Relaxed structures from a DFT study of Mo at the (10-13)[1-210] symmetric tilt grain boundary in hcp Ru

They can include metastable forms and reference structures, such as a clean host or a free molecule. Learned potentials proposed many of the starting structures, and made any amorphous part.

A periodic cell (MoRu131), relaxed in r2SCAN with the first 18 atoms held:
132
Lattice="8.1123 0 0 4.0562 8.2173 0 0 0 26.9493" pbc="T T T"
Ru 2.028 3.546 0
Ru 4.732 3.546 0
Ru 7.436 3.546 0
Ru 4.732 7.315 0
Ru 7.436 7.315 0
Ru 10.14 7.315 0
Ru 2.028 1.068 1.256
Ru 4.732 1.068 1.256
Ru 7.436 1.068 1.256
Ru 3.38 5.482 1.331
Ru 6.084 5.482 1.331
Ru 8.788 5.482 1.331
Ru 3.38 5.482 25.618
Ru 6.084 5.482 25.618
Ru 8.788 5.482 25.618
Ru 2.028 1.068 25.694
Ru 4.732 1.068 25.694
Ru 7.436 1.068 25.694
Ru 3.378 3.079 2.322
Ru 6.082 3.079 2.321
Ru 8.786 3.079 2.321
Ru 4.732 7.537 2.617
Ru 7.436 7.537 2.617
Ru 10.14 7.538 2.616
Ru 4.731 5.097 3.573
Ru 7.435 5.097 3.573
Ru 10.139 5.097 3.574
Ru 2.028 1.34 3.839
Ru 4.732 1.34 3.839
Ru 7.437 1.34 3.839
Ru 6.083 7.102 4.816
Ru 8.788 7.101 4.817
Ru 11.49 7.101 4.817
Ru 3.381 3.336 4.998
Ru 6.085 3.337 4.996
Ru 8.788 3.336 4.998
Ru 0.674 0.892 6.029
Ru 3.38 0.892 6.029
Ru 6.083 0.892 6.03
Ru 4.733 5.327 6.225
Ru 7.437 5.327 6.225
Ru 10.141 5.326 6.227
Ru 2.028 2.891 7.245
Ru 4.732 2.89 7.242
Ru 7.436 2.889 7.243
Ru 6.085 7.328 7.437
Ru 8.79 7.325 7.439
Ru 11.493 7.325 7.439
Ru 3.38 4.881 8.469
Ru 6.084 4.884 8.47
Ru 8.788 4.881 8.469
Ru 0.672 1.119 8.649
Ru 3.388 1.119 8.649
Ru 6.086 1.115 8.656
Ru 4.732 6.881 9.627
Ru 7.436 6.881 9.627
Ru 10.14 6.876 9.632
Ru 2.029 3.124 9.901
Ru 4.734 3.117 9.887
Ru 7.436 3.117 9.886
Ru 2.029 0.678 10.853
Ru 4.73 0.679 10.859
Ru 7.44 0.679 10.859
Ru 3.379 5.14 11.143
Ru 6.086 5.143 11.145
Ru 8.794 5.14 11.143
Ru 3.386 2.742 12.14
Ru 6.083 2.742 12.137
Ru 8.781 2.742 12.139
Ru 4.729 7.139 12.217
Ru 7.444 7.139 12.217
Ru 10.143 7.145 12.221
Mo 2.029 0.924 13.475
Ru 4.748 0.895 13.475
Ru 7.423 0.897 13.475
Ru 4.73 4.68 13.475
Ru 7.433 4.68 13.476
Ru 10.138 4.671 13.475
Ru 4.728 7.14 14.734
Ru 7.442 7.14 14.733
Ru 10.141 7.147 14.73
Ru 3.387 2.74 14.811
Ru 6.084 2.74 14.813
Ru 8.782 2.741 14.81
Ru 3.378 5.14 15.807
Ru 6.086 5.142 15.805
Ru 8.793 5.14 15.807
Ru 2.029 0.678 16.097
Ru 4.73 0.679 16.091
Ru 7.44 0.679 16.091
Ru 2.029 3.124 17.049
Ru 4.734 3.117 17.063
Ru 7.435 3.117 17.063
Ru 4.732 6.88 17.323
Ru 7.436 6.88 17.323
Ru 10.141 6.875 17.317
Ru 0.671 1.12 18.301
Ru 3.386 1.12 18.301
Ru 6.085 1.115 18.294
Ru 3.38 4.88 18.482
Ru 6.084 4.884 18.481
Ru 8.788 4.88 18.482
Ru 6.085 7.328 19.512
Ru 8.789 7.326 19.51
Ru 11.493 7.326 19.51
Ru 2.028 2.89 19.704
Ru 4.733 2.889 19.707
Ru 7.436 2.889 19.707
Ru 4.733 5.328 20.725
Ru 7.436 5.327 20.725
Ru 10.141 5.326 20.722
Ru 0.675 0.891 20.922
Ru 3.38 0.892 20.922
Ru 6.084 0.891 20.921
Ru 3.381 3.337 21.951
Ru 6.085 3.338 21.953
Ru 8.788 3.337 21.951
Ru 6.084 7.101 22.133
Ru 8.789 7.101 22.133
Ru 11.491 7.1 22.133
Ru 2.028 1.341 23.111
Ru 4.732 1.341 23.112
Ru 7.436 1.341 23.112
Ru 4.731 5.097 23.377
Ru 7.436 5.097 23.377
Ru 10.14 5.097 23.375
Ru 4.732 7.537 24.332
Ru 7.436 7.537 24.332
Ru 10.14 7.538 24.334
Ru 3.378 3.08 24.628
Ru 6.083 3.08 24.628
Ru 8.787 3.08 24.628

A slab (MoRu131), relaxed in r2SCAN with the first 18 atoms held:
132
Lattice="8.1123 0 0 4.0562 8.2173 0 0 0 38.53" pbc="T T F"
Ru 3.381 5.483 18.54
Ru 6.085 5.483 18.54
Ru 8.789 5.483 18.54
Ru 2.029 1.065 18.611
Ru 4.733 1.065 18.611
Ru 7.437 1.065 18.611
Ru 2.029 3.547 19.868
Ru 4.733 3.547 19.868
Ru 7.437 3.547 19.868
Ru 4.733 7.319 19.875
Ru 7.437 7.319 19.875
Ru 10.141 7.319 19.875
Ru 2.029 1.07 21.126
Ru 4.733 1.07 21.126
Ru 7.437 1.07 21.126
Ru 3.381 5.483 21.204
Ru 6.085 5.483 21.204
Ru 8.789 5.483 21.204
Ru 2.03 0.895 6.494
Ru 4.734 0.895 6.494
Ru 7.438 0.895 6.494
Ru 4.732 4.677 6.704
Ru 7.436 4.677 6.704
Ru 10.14 4.677 6.704
Ru 4.732 7.171 7.529
Ru 7.437 7.171 7.529
Ru 10.141 7.171 7.529
Ru 3.381 2.72 7.717
Ru 6.086 2.72 7.717
Ru 8.79 2.72 7.717
Ru 3.38 5.123 8.795
Ru 6.085 5.123 8.795
Ru 8.789 5.123 8.795
Ru 2.028 0.651 8.987
Ru 4.732 0.651 8.987
Ru 7.436 0.651 8.987
Ru 2.027 3.119 9.995
Ru 4.732 3.119 9.995
Ru 7.436 3.119 9.995
Ru 4.732 6.897 10.191
Ru 7.436 6.897 10.191
Ru 10.14 6.897 10.191
Ru 0.676 1.118 11.207
Ru 3.381 1.118 11.207
Ru 6.085 1.118 11.207
Ru 3.38 4.874 11.408
Ru 6.084 4.874 11.407
Ru 8.788 4.874 11.408
Ru 6.084 7.313 12.407
Ru 8.789 7.313 12.407
Ru 11.493 7.313 12.407
Ru 2.027 2.89 12.633
Ru 4.731 2.89 12.632
Ru 7.436 2.89 12.632
Ru 4.732 5.336 13.65
Ru 7.437 5.336 13.65
Ru 10.141 5.336 13.65
Ru 0.676 0.889 13.835
Ru 3.38 0.889 13.835
Ru 6.084 0.889 13.835
Ru 3.381 3.334 14.869
Ru 6.085 3.334 14.869
Ru 8.789 3.334 14.869
Ru 6.083 7.103 15.047
Ru 8.788 7.102 15.047
Ru 11.492 7.103 15.047
Ru 2.028 1.337 16.025
Ru 4.733 1.336 16.025
Ru 7.437 1.336 16.025
Ru 4.732 5.094 16.297
Ru 7.436 5.094 16.297
Ru 10.14 5.094 16.297
Ru 4.733 7.535 17.251
Ru 7.437 7.535 17.251
Ru 10.141 7.535 17.251
Ru 3.379 3.081 17.55
Ru 8.787 3.081 17.55
Ru 6.083 3.081 17.55
Ru 3.379 3.078 22.2
Ru 6.083 3.079 22.198
Ru 8.788 3.078 22.2
Ru 4.733 7.538 22.492
Ru 7.437 7.538 22.492
Ru 10.141 7.537 22.492
Ru 4.732 5.103 23.446
Ru 7.437 5.103 23.446
Ru 10.141 5.1 23.45
Ru 2.029 1.345 23.712
Ru 4.734 1.346 23.708
Ru 7.436 1.346 23.708
Ru 6.085 7.11 24.687
Ru 8.79 7.109 24.688
Ru 11.493 7.109 24.688
Ru 3.382 3.343 24.874
Ru 6.086 3.346 24.866
Ru 8.789 3.342 24.874
Ru 0.678 0.89 25.903
Ru 3.379 0.89 25.903
Ru 6.085 0.89 25.906
Ru 4.733 5.326 26.107
Ru 7.439 5.325 26.107
Ru 10.142 5.325 26.103
Ru 2.029 2.878 27.126
Ru 4.734 2.89 27.113
Ru 7.437 2.889 27.113
Ru 6.086 7.334 27.327
Ru 8.79 7.333 27.326
Ru 11.494 7.333 27.326
Ru 3.386 4.892 28.332
Ru 6.086 4.892 28.336
Ru 8.786 4.893 28.333
Ru 0.676 1.114 28.543
Ru 3.383 1.115 28.543
Ru 6.086 1.124 28.535
Ru 4.739 6.862 29.543
Ru 7.432 6.863 29.543
Ru 10.142 6.874 29.546
Ru 2.03 3.14 29.736
Ru 4.725 3.12 29.744
Ru 7.447 3.119 29.744
Mo 2.031 0.724 30.834
Ru 4.761 0.727 30.807
Ru 7.414 0.727 30.808
Ru 3.376 5.168 30.976
Ru 6.087 5.181 30.994
Ru 8.796 5.168 30.976
Ru 6.086 2.677 31.841
Ru 3.368 2.678 31.853
Ru 8.803 2.678 31.854
Ru 4.742 7.116 32.046
Ru 7.432 7.116 32.046
Ru 10.143 7.113 32.036

A slab (MoRu131), relaxed in r2SCAN with the first 18 atoms held:
132
Lattice="8.1123 0 0 4.0562 8.2173 0 0 0 38.53" pbc="T T F"
Ru 3.381 5.483 18.54
Ru 6.085 5.483 18.54
Ru 8.789 5.483 18.54
Ru 2.029 1.065 18.611
Ru 4.733 1.065 18.611
Ru 7.437 1.065 18.611
Ru 2.029 3.547 19.868
Ru 4.733 3.547 19.868
Ru 7.437 3.547 19.868
Ru 4.733 7.319 19.875
Ru 7.437 7.319 19.875
Ru 10.141 7.319 19.875
Ru 2.029 1.07 21.126
Ru 4.733 1.07 21.126
Ru 7.437 1.07 21.126
Ru 3.381 5.483 21.204
Ru 6.085 5.483 21.204
Ru 8.789 5.483 21.204
Ru 2.033 0.897 6.483
Ru 4.736 0.907 6.483
Ru 7.439 0.896 6.484
Ru 4.734 4.691 6.697
Ru 7.44 4.688 6.685
Ru 10.142 4.689 6.686
Ru 4.735 7.17 7.518
Ru 7.444 7.184 7.507
Ru 10.139 7.184 7.506
Ru 3.381 2.726 7.712
Ru 6.09 2.726 7.713
Ru 8.792 2.704 7.7
Ru 3.387 5.12 8.788
Ru 6.082 5.12 8.787
Mo 8.79 5.111 8.77
Ru 2.03 0.65 8.977
Ru 4.735 0.646 8.983
Ru 7.439 0.65 8.977
Ru 2.036 3.116 9.989
Ru 4.734 3.121 9.99
Ru 7.432 3.115 9.989
Ru 4.735 6.901 10.19
Ru 7.436 6.903 10.184
Ru 10.145 6.902 10.184
Ru 0.679 1.123 11.204
Ru 3.385 1.117 11.213
Ru 6.084 1.117 11.213
Ru 3.378 4.875 11.4
Ru 6.09 4.875 11.4
Ru 8.791 4.878 11.418
Ru 6.087 7.312 12.413
Ru 8.791 7.317 12.392
Ru 11.495 7.312 12.412
Ru 2.028 2.893 12.632
Ru 4.733 2.885 12.628
Ru 7.438 2.893 12.633
Ru 4.734 5.335 13.648
Ru 7.432 5.337 13.652
Ru 10.149 5.337 13.652
Ru 0.677 0.893 13.834
Ru 3.382 0.888 13.834
Ru 6.085 0.887 13.834
Ru 3.383 3.333 14.868
Ru 6.085 3.333 14.868
Ru 8.79 3.335 14.87
Ru 6.085 7.101 15.044
Ru 8.789 7.103 15.042
Ru 11.493 7.101 15.044
Ru 2.03 1.336 16.024
Ru 4.734 1.335 16.021
Ru 7.438 1.336 16.024
Ru 4.733 5.093 16.298
Ru 7.437 5.094 16.299
Ru 10.141 5.094 16.298
Ru 7.437 7.535 17.25
Ru 10.142 7.535 17.25
Ru 4.733 7.535 17.25
Ru 3.38 3.082 17.551
Ru 6.083 3.082 17.55
Ru 8.788 3.082 17.551
Ru 3.379 3.078 22.199
Ru 6.083 3.078 22.199
Ru 8.788 3.079 22.199
Ru 4.733 7.538 22.492
Ru 7.437 7.538 22.492
Ru 10.141 7.538 22.492
Ru 4.733 5.104 23.445
Ru 7.437 5.104 23.445
Ru 10.141 5.104 23.445
Ru 2.029 1.346 23.71
Ru 4.733 1.346 23.71
Ru 7.437 1.346 23.71
Ru 6.085 7.109 24.688
Ru 8.789 7.109 24.688
Ru 11.493 7.109 24.688
Ru 3.381 3.345 24.869
Ru 6.086 3.345 24.869
Ru 8.79 3.345 24.869
Ru 0.676 0.888 25.908
Ru 3.381 0.888 25.908
Ru 6.085 0.888 25.908
Ru 4.734 5.324 26.107
Ru 7.438 5.323 26.107
Ru 10.142 5.323 26.107
Ru 2.029 2.881 27.115
Ru 4.733 2.881 27.115
Ru 7.437 2.881 27.115
Ru 6.086 7.331 27.326
Ru 8.79 7.331 27.326
Ru 11.494 7.331 27.326
Ru 3.382 4.896 28.336
Ru 6.086 4.896 28.336
Ru 8.79 4.896 28.336
Ru 0.677 1.119 28.539
Ru 3.381 1.119 28.539
Ru 6.085 1.119 28.539
Ru 4.734 6.871 29.542
Ru 7.438 6.871 29.542
Ru 10.142 6.871 29.542
Ru 2.03 3.127 29.728
Ru 4.734 3.127 29.728
Ru 7.438 3.127 29.728
Ru 2.031 0.725 30.812
Ru 4.735 0.725 30.812
Ru 7.439 0.725 30.812
Ru 3.382 5.175 30.997
Ru 6.086 5.175 30.997
Ru 8.79 5.175 30.997
Ru 3.381 2.684 31.823
Ru 6.086 2.684 31.823
Ru 8.79 2.684 31.823
Ru 4.735 7.115 32.035
Ru 7.439 7.115 32.035
Ru 10.143 7.115 32.035

A slab (MoRu131), relaxed in r2SCAN with the first 18 atoms held:
132
Lattice="8.1123 0 0 4.0562 8.2173 0 0 0 38.53" pbc="T T F"
Ru 3.381 5.483 18.54
Ru 6.085 5.483 18.54
Ru 8.789 5.483 18.54
Ru 2.029 1.065 18.611
Ru 4.733 1.065 18.611
Ru 7.437 1.065 18.611
Ru 2.029 3.547 19.868
Ru 4.733 3.547 19.868
Ru 7.437 3.547 19.868
Ru 4.733 7.319 19.875
Ru 7.437 7.319 19.875
Ru 10.141 7.319 19.875
Ru 2.029 1.07 21.126
Ru 4.733 1.07 21.126
Ru 7.437 1.07 21.126
Ru 3.381 5.483 21.204
Ru 6.085 5.483 21.204
Ru 8.789 5.483 21.204
Ru 2.033 0.895 6.493
Ru 4.737 0.895 6.493
Ru 7.441 0.895 6.493
Ru 4.735 4.677 6.702
Ru 7.439 4.678 6.702
Ru 10.143 4.678 6.702
Ru 4.735 7.171 7.528
Ru 7.439 7.171 7.528
Ru 10.143 7.171 7.528
Ru 3.384 2.72 7.716
Ru 6.088 2.72 7.716
Ru 8.793 2.72 7.716
Ru 3.383 5.123 8.794
Ru 6.087 5.123 8.794
Ru 8.791 5.123 8.794
Ru 2.031 0.651 8.986
Ru 4.735 0.651 8.986
Ru 7.439 0.651 8.986
Ru 2.03 3.119 9.994
Ru 4.734 3.119 9.994
Ru 7.438 3.119 9.994
Ru 4.735 6.897 10.19
Ru 7.439 6.897 10.19
Ru 10.143 6.897 10.19
Ru 0.679 1.117 11.207
Ru 3.383 1.117 11.207
Ru 6.087 1.117 11.207
Ru 3.382 4.874 11.407
Ru 6.086 4.874 11.407
Ru 8.79 4.874 11.407
Ru 6.086 7.313 12.406
Ru 8.791 7.313 12.406
Ru 11.495 7.313 12.406
Ru 2.029 2.889 12.632
Ru 4.734 2.89 12.632
Ru 7.438 2.889 12.632
Ru 4.734 5.336 13.649
Ru 7.438 5.336 13.649
Ru 10.142 5.336 13.649
Ru 0.678 0.889 13.834
Ru 3.382 0.889 13.834
Ru 6.086 0.889 13.834
Ru 3.382 3.334 14.869
Ru 6.086 3.334 14.869
Ru 8.79 3.334 14.869
Ru 6.085 7.102 15.046
Ru 8.789 7.102 15.046
Ru 11.493 7.102 15.046
Ru 2.029 1.336 16.025
Ru 4.734 1.336 16.025
Ru 7.438 1.336 16.025
Ru 4.733 5.094 16.297
Ru 7.437 5.095 16.297
Ru 10.141 5.094 16.297
Ru 4.733 7.535 17.25
Ru 7.437 7.535 17.25
Ru 10.142 7.535 17.25
Ru 3.38 3.081 17.549
Ru 6.084 3.081 17.549
Ru 8.788 3.081 17.55
Ru 3.38 3.079 22.198
Ru 6.083 3.079 22.198
Ru 8.788 3.078 22.198
Ru 4.733 7.538 22.493
Ru 7.438 7.538 22.494
Ru 10.141 7.537 22.493
Ru 4.733 5.102 23.446
Ru 7.436 5.102 23.444
Ru 10.142 5.102 23.444
Ru 2.029 1.345 23.71
Ru 4.733 1.341 23.715
Ru 7.437 1.345 23.71
Ru 6.085 7.109 24.69
Ru 8.789 7.108 24.692
Ru 11.493 7.108 24.69
Ru 3.382 3.344 24.871
Ru 6.085 3.344 24.871
Ru 8.79 3.346 24.869
Ru 0.676 0.889 25.905
Ru 3.381 0.888 25.907
Ru 6.085 0.888 25.907
Ru 4.733 5.322 26.112
Ru 7.434 5.327 26.101
Ru 10.145 5.328 26.101
Ru 2.029 2.885 27.116
Ru 4.733 2.88 27.118
Ru 7.437 2.885 27.116
Ru 6.088 7.328 27.317
Ru 8.79 7.329 27.337
Ru 11.492 7.328 27.317
Ru 3.377 4.895 28.345
Ru 6.09 4.895 28.345
Ru 8.79 4.892 28.349
Ru 0.677 1.119 28.537
Ru 3.385 1.126 28.53
Ru 6.082 1.126 28.53
Ru 4.734 6.874 29.535
Ru 7.432 6.875 29.547
Ru 10.147 6.874 29.548
Ru 2.037 3.122 29.733
Ru 4.734 3.12 29.736
Ru 7.431 3.121 29.733
Ru 2.036 0.723 30.793
Ru 4.734 0.706 30.822
Ru 7.435 0.722 30.793
Ru 3.387 5.161 30.993
Ru 6.081 5.161 30.993
Mo 8.79 5.174 31.046
Ru 3.373 2.668 31.83
Ru 6.095 2.666 31.83
Ru 8.789 2.694 31.844
Ru 4.735 7.111 32.021
Ru 7.446 7.119 32.067
Ru 10.136 7.12 32.067

A slab (MoRu131), relaxed in r2SCAN with the first 18 atoms held:
132
Lattice="8.1123 0 0 4.0562 8.2173 0 0 0 38.53" pbc="T T F"
Ru 3.381 5.483 18.54
Ru 6.085 5.483 18.54
Ru 8.789 5.483 18.54
Ru 2.029 1.065 18.611
Ru 4.733 1.065 18.611
Ru 7.437 1.065 18.611
Ru 2.029 3.547 19.868
Ru 4.733 3.547 19.868
Ru 7.437 3.547 19.868
Ru 4.733 7.319 19.875
Ru 7.437 7.319 19.875
Ru 10.141 7.319 19.875
Ru 2.029 1.07 21.126
Ru 4.733 1.07 21.126
Ru 7.437 1.07 21.126
Ru 3.381 5.483 21.204
Ru 6.085 5.483 21.204
Ru 8.789 5.483 21.204
Ru 2.029 0.902 6.484
Ru 4.74 0.902 6.484
Ru 7.441 0.881 6.491
Ru 4.729 4.671 6.681
Mo 7.439 4.75 6.703
Ru 10.15 4.671 6.681
Ru 4.737 7.163 7.523
Ru 7.44 7.187 7.512
Ru 10.144 7.164 7.522
Ru 3.384 2.717 7.714
Ru 6.1 2.712 7.719
Ru 8.781 2.713 7.72
Ru 3.384 5.122 8.789
Ru 6.093 5.12 8.789
Ru 8.785 5.121 8.788
Ru 2.025 0.648 8.99
Ru 4.742 0.647 8.989
Ru 7.44 0.65 8.983
Ru 2.031 3.123 9.994
Ru 4.734 3.123 9.995
Ru 7.439 3.117 9.99
Ru 4.734 6.903 10.192
Ru 7.439 6.902 10.185
Ru 10.145 6.903 10.192
Ru 0.679 1.119 11.209
Ru 3.383 1.117 11.208
Ru 6.088 1.119 11.208
Ru 3.383 4.873 11.403
Ru 6.091 4.875 11.414
Ru 8.787 4.875 11.414
Ru 6.087 7.316 12.408
Ru 8.792 7.316 12.408
Ru 11.495 7.312 12.408
Ru 2.03 2.889 12.63
Ru 4.734 2.889 12.63
Ru 7.438 2.891 12.633
Ru 7.439 5.336 13.65
Ru 4.732 5.336 13.65
Ru 10.145 5.336 13.65
Ru 0.678 0.889 13.832
Ru 3.383 0.888 13.829
Ru 6.087 0.89 13.832
Ru 3.382 3.332 14.868
Ru 6.086 3.333 14.87
Ru 8.791 3.333 14.87
Ru 6.085 7.1 15.046
Ru 8.79 7.1 15.046
Ru 11.493 7.103 15.047
Ru 2.031 1.336 16.022
Ru 4.733 1.336 16.022
Ru 7.438 1.337 16.025
Ru 4.733 5.095 16.297
Ru 7.437 5.095 16.297
Ru 10.141 5.095 16.297
Ru 4.733 7.536 17.251
Ru 7.438 7.536 17.25
Ru 10.142 7.536 17.251
Ru 3.38 3.083 17.554
Ru 6.083 3.081 17.55
Ru 8.789 3.081 17.55
Ru 3.38 3.079 22.199
Ru 6.084 3.078 22.199
Ru 8.787 3.078 22.199
Ru 4.733 7.538 22.492
Ru 7.437 7.538 22.492
Ru 10.141 7.538 22.492
Ru 4.733 5.104 23.445
Ru 7.437 5.104 23.445
Ru 10.141 5.104 23.445
Ru 2.029 1.345 23.71
Ru 4.733 1.345 23.71
Ru 7.437 1.345 23.711
Ru 6.085 7.109 24.688
Ru 8.79 7.109 24.688
Ru 11.494 7.109 24.688
Ru 3.382 3.345 24.869
Ru 6.086 3.345 24.869
Ru 8.79 3.345 24.869
Ru 0.677 0.888 25.908
Ru 3.381 0.888 25.908
Ru 6.085 0.888 25.908
Ru 4.734 5.323 26.107
Ru 7.438 5.323 26.107
Ru 10.142 5.323 26.107
Ru 2.029 2.881 27.115
Ru 4.733 2.881 27.115
Ru 7.437 2.881 27.115
Ru 6.086 7.331 27.326
Ru 8.79 7.331 27.326
Ru 11.494 7.331 27.326
Ru 3.382 4.896 28.336
Ru 6.086 4.896 28.336
Ru 8.79 4.896 28.336
Ru 0.677 1.119 28.539
Ru 3.381 1.119 28.539
Ru 6.085 1.119 28.539
Ru 4.734 6.871 29.542
Ru 7.438 6.871 29.542
Ru 10.142 6.871 29.542
Ru 2.03 3.126 29.728
Ru 4.734 3.126 29.728
Ru 7.438 3.126 29.728
Ru 2.031 0.725 30.812
Ru 4.735 0.725 30.812
Ru 7.439 0.725 30.812
Ru 3.382 5.175 30.997
Ru 6.086 5.175 30.997
Ru 8.79 5.175 30.997
Ru 3.382 2.684 31.823
Ru 6.086 2.684 31.823
Ru 8.79 2.684 31.823
Ru 4.735 7.114 32.035
Ru 7.439 7.114 32.035
Ru 10.143 7.114 32.035

A slab (MoRu131), relaxed in r2SCAN with the first 18 atoms held:
132
Lattice="8.1123 0 0 4.0562 8.2173 0 0 0 38.53" pbc="T T F"
Ru 3.381 5.483 18.54
Ru 6.085 5.483 18.54
Ru 8.789 5.483 18.54
Ru 2.029 1.065 18.611
Ru 4.733 1.065 18.611
Ru 7.437 1.065 18.611
Ru 2.029 3.547 19.868
Ru 4.733 3.547 19.868
Ru 7.437 3.547 19.868
Ru 4.733 7.319 19.875
Ru 7.437 7.319 19.875
Ru 10.141 7.319 19.875
Ru 2.029 1.07 21.126
Ru 4.733 1.07 21.126
Ru 7.437 1.07 21.126
Ru 3.381 5.483 21.204
Ru 6.085 5.483 21.204
Ru 8.789 5.483 21.204
Ru 2.032 0.894 6.495
Ru 4.736 0.894 6.495
Ru 7.44 0.894 6.495
Ru 4.734 4.676 6.704
Ru 7.438 4.676 6.704
Ru 10.142 4.676 6.704
Ru 4.734 7.17 7.529
Ru 7.438 7.17 7.529
Ru 10.143 7.17 7.529
Ru 3.383 2.719 7.717
Ru 6.088 2.719 7.717
Ru 8.792 2.719 7.717
Ru 3.382 5.122 8.796
Ru 6.086 5.122 8.796
Ru 8.791 5.122 8.796
Ru 2.03 0.65 8.987
Ru 4.734 0.65 8.987
Ru 7.438 0.65 8.987
Ru 2.029 3.118 9.995
Ru 4.733 3.118 9.995
Ru 7.437 3.118 9.995
Ru 4.734 6.896 10.192
Ru 7.438 6.896 10.192
Ru 10.142 6.896 10.192
Ru 0.678 1.117 11.208
Ru 3.382 1.117 11.208
Ru 6.086 1.117 11.208
Ru 3.381 4.873 11.408
Ru 6.085 4.873 11.408
Ru 8.789 4.873 11.408
Ru 6.086 7.313 12.407
Ru 8.79 7.313 12.407
Ru 11.494 7.313 12.407
Ru 2.029 2.889 12.633
Ru 4.733 2.889 12.633
Ru 7.437 2.889 12.633
Ru 4.734 5.336 13.65
Ru 7.438 5.336 13.65
Ru 10.142 5.336 13.65
Ru 0.677 0.889 13.835
Ru 3.381 0.889 13.835
Ru 6.086 0.889 13.835
Ru 3.382 3.333 14.869
Ru 6.086 3.333 14.869
Ru 8.79 3.333 14.87
Ru 6.085 7.102 15.047
Ru 8.788 7.102 15.047
Ru 11.493 7.102 15.047
Ru 2.029 1.336 16.025
Ru 4.733 1.336 16.025
Ru 7.437 1.336 16.026
Ru 4.732 5.094 16.297
Ru 7.437 5.094 16.297
Ru 10.141 5.094 16.297
Ru 4.733 7.535 17.25
Ru 7.437 7.535 17.251
Ru 10.141 7.535 17.25
Ru 3.38 3.081 17.549
Ru 6.084 3.081 17.55
Ru 8.788 3.081 17.55
Ru 3.379 3.078 22.203
Ru 6.083 3.079 22.198
Ru 8.788 3.079 22.198
Ru 4.732 7.538 22.491
Ru 7.438 7.538 22.493
Ru 10.142 7.538 22.491
Ru 4.733 5.103 23.447
Ru 7.437 5.103 23.447
Ru 10.141 5.103 23.446
Ru 2.03 1.346 23.711
Ru 4.732 1.346 23.711
Ru 7.437 1.347 23.706
Ru 6.086 7.107 24.681
Ru 8.788 7.107 24.682
Ru 11.494 7.111 24.688
Ru 3.382 3.342 24.869
Ru 6.085 3.342 24.874
Ru 8.79 3.342 24.875
Ru 0.674 0.893 25.904
Ru 3.381 0.889 25.92
Ru 6.087 0.893 25.904
Ru 4.734 5.327 26.11
Ru 7.438 5.327 26.111
Ru 10.142 5.326 26.11
Ru 2.028 2.88 27.109
Ru 4.734 2.88 27.109
Ru 7.437 2.882 27.121
Ru 6.082 7.337 27.317
Ru 8.794 7.337 27.317
Ru 11.494 7.333 27.328
Ru 3.382 4.897 28.339
Ru 6.089 4.889 28.343
Ru 8.787 4.889 28.343
Ru 0.682 1.119 28.539
Ru 3.381 1.133 28.539
Ru 6.08 1.118 28.54
Ru 4.738 6.875 29.555
Mo 7.438 6.855 29.572
Ru 10.137 6.875 29.555
Ru 2.03 3.127 29.733
Ru 4.732 3.127 29.733
Ru 7.438 3.128 29.733
Ru 2.022 0.723 30.826
Ru 4.743 0.724 30.826
Ru 7.439 0.73 30.816
Ru 3.382 5.18 30.998
Ru 6.072 5.171 31.032
Ru 8.805 5.17 31.032
Ru 3.381 2.69 31.832
Ru 6.089 2.688 31.827
Ru 8.786 2.687 31.827
Ru 4.73 7.115 32.045
Ru 7.439 7.128 32.046
Ru 10.146 7.114 32.044
